Relaxed point defects in GaSnF7 (Imma)

Each is one defect in a periodic cell, named by the atoms that it adds and removes. Nearby atoms may have rearranged, and its site needn't be the most stable one. Unless it was free, the lattice is the bulk crystal's, which may come from another functional.

One interstitial Ag atom (AgF56Ga8Sn8), relaxed in r2SCAN with the lattice free:
73
Lattice="7.2174 -0.0001 -7.1091 -7.182 0 -7.073 -0.0531 10.9062 21.2731" pbc="T T T"
Sn 0.014 0.018 -10.599
F 3.621 0.648 -8.956
F -3.546 0.511 -8.917
F 0.075 0.649 -8.812
Sn 3.681 0.017 -7.17
Sn -3.602 0.02 -7.089
F -2.156 1.387 -6.635
F 2.249 1.311 -6.535
F 0.039 2.7 -5.895
Ga -1.761 2.698 -5.33
Ga 1.838 2.733 -5.339
F -3.562 2.701 -4.765
F 3.638 2.766 -4.783
F -5.772 1.312 -4.125
F 5.816 1.42 -4.056
F 1.428 4.155 -4.143
F -1.366 1.387 -4.024
F 1.454 1.482 -3.96
F -1.384 4.047 -4.038
Sn 0.079 0.02 -3.571
Sn -0.003 5.449 -3.508
F 0.022 0.51 -1.742
F 0.057 4.817 -1.721
F 2.205 1.483 0.373
F -4.995 3.985 0.391
F -2.157 1.42 0.47
F 5.043 4.047 0.452
F -2.174 4.08 0.456
F 2.231 4.156 0.556
F 0.022 2.767 1.196
F 0.136 5.97 1.702
Ga 1.821 2.734 1.752
Ga -1.779 2.769 1.762
F -3.695 5.97 1.821
F 1.437 3.985 3.131
F -1.384 4.08 3.067
Sn 0.061 5.447 3.52
F -1.381 6.858 3.872
F 1.47 6.859 3.981
Ga -1.79 8.187 5.143
F -3.614 4.819 5.244
F 3.619 4.956 5.247
F 0.005 4.957 5.349
Ga 1.812 8.187 5.297
F -0.006 8.187 5.783
F -2.146 6.86 6.478
F -4.962 6.862 6.601
F 2.154 6.859 6.613
F 2.154 9.514 6.613
F 5.004 6.858 6.723
Sn -3.554 5.45 7.03
Sn 3.562 5.447 7.075
F -3.363 6.248 8.78
F -0.231 6.246 8.925
Ag -1.798 8.187 8.851
F -0.231 10.127 8.925
F 5.801 9.515 10.945
F 1.368 6.862 11.103
F -5.747 9.515 11.091
F 1.368 9.511 11.103
F -1.448 6.859 11.227
F -1.448 9.514 11.227
F 3.577 8.187 11.744
F -3.588 8.187 11.92
Ga 1.794 8.187 12.389
Ga -1.803 8.187 12.561
F 0.011 8.187 13.034
F 5.036 9.514 13.551
F 2.22 9.511 13.674
F -2.213 9.515 13.832
F 3.819 10.126 15.853
F 0.1 10.403 15.884
F -3.73 10.403 16.003
